Relaxed structures from a DFT study of Cd on Ni's site in NiSi (Pnma)

They can include metastable forms and reference structures, such as a clean host or a free molecule. Learned potentials proposed many of the starting structures, and made any amorphous part.

A periodic cell (CdNi47Si48), relaxed in PBEsol:
96
Lattice="0 0 -11.022 0 -10.0772 -5.511 -10.1986 0 -5.511" pbc="T T T"
Ni -10.141 -9.241 -21.016
Si -9.3 -9.236 -18.806
Si -9.307 -5.893 -18.824
Ni -7.696 -7.554 -18.261
Ni -5.145 -7.551 -17.571
Si -6.746 -9.22 -17.001
Si -6.732 -5.884 -17.008
Si -8.563 -7.566 -16.07
Si -3.465 -7.56 -16.061
Si -8.552 -4.21 -16.063
Si -8.551 -0.834 -16.063
Ni -10.146 -9.234 -15.507
Ni -5.047 -9.225 -15.511
Ni -10.142 -5.879 -15.505
Ni -5.044 -5.851 -15.501
Ni -10.139 -2.521 -15.51
Ni -7.602 -9.22 -14.812
Ni -2.488 -9.228 -14.813
Ni -7.627 -5.908 -14.81
Ni -2.478 -5.922 -14.798
Ni -7.594 -2.523 -14.816
Si -6.004 -7.552 -14.264
Si -0.897 -7.568 -14.26
Si -6.086 -4.34 -14.125
Si -6.085 -0.704 -14.126
Si -9.307 -9.227 -13.313
Si -4.183 -9.225 -13.323
Si -9.301 -5.884 -13.294
Si -4.173 -5.885 -13.292
Si -9.293 -2.522 -13.307
Si -4.077 -2.521 -13.083
Ni -2.592 -7.556 -12.751
Ni -7.696 -7.566 -12.75
Ni -7.748 -4.207 -12.701
Ni -2.574 -4.233 -12.741
Ni -7.747 -0.837 -12.701
Ni -2.574 -0.809 -12.741
Ni -5.145 -7.569 -12.06
Ni -0.046 -7.554 -12.057
Ni -0.048 -4.2 -12.061
Ni -5.154 -4.223 -12.015
Ni -5.154 -0.819 -12.015
Si -6.732 -9.236 -11.497
Si -1.603 -9.213 -11.531
Si -6.745 -5.9 -11.49
Si -1.626 -5.888 -11.495
Si -6.753 -2.521 -11.486
Si -1.63 -2.521 -11.509
Si -8.563 -7.554 -10.558
Si -3.465 -7.56 -10.551
Si -8.574 -4.202 -10.51
Si -3.449 -4.211 -10.53
Si -8.574 -0.84 -10.511
Si -3.449 -0.832 -10.53
Ni -5.044 -9.271 -9.99
Ni -10.146 -5.886 -9.996
Ni -5.047 -5.895 -10
Ni -10.158 -2.521 -9.994
Ni -5.048 -2.521 -10.002
Ni -7.626 -9.213 -9.299
Ni -2.479 -9.197 -9.287
Ni -7.601 -5.9 -9.3
Ni -2.488 -5.892 -9.302
Ni -7.598 -2.521 -9.284
Ni -2.489 -2.521 -9.31
Si -6.004 -7.568 -8.753
Si -6.007 -4.215 -8.771
Si -0.897 -4.2 -8.762
Si -6.008 -0.828 -8.771
Si -0.897 -0.843 -8.762
Si -0.897 -7.552 -8.748
Si -4.174 -9.235 -7.781
Si -4.183 -5.895 -7.812
Si -9.297 -2.521 -7.797
Si -4.179 -2.522 -7.817
Ni -7.717 -4.266 -7.275
Ni -2.583 -4.211 -7.267
Ni -7.717 -0.777 -7.276
Ni -2.583 -0.832 -7.268
Ni -2.592 -7.564 -7.239
Ni -5.134 -4.221 -6.585
Ni -5.135 -0.823 -6.584
Ni -0.046 -7.566 -6.545
Ni -0.048 -4.194 -6.543
Ni -0.047 -0.848 -6.544
Si -6.887 -2.522 -6.182
Si -1.626 -9.232 -5.984
Si -1.602 -5.907 -6.019
Si -1.644 -2.521 -6.004
Si -3.331 -4.33 -5.105
Si -3.331 -0.713 -5.106
Cd -5.042 -2.522 -4.534
Ni -2.518 -2.521 -3.801
Si -0.914 -4.202 -3.247
Si -0.914 -0.84 -3.247
Ni -0.047 -0.843 -1.039
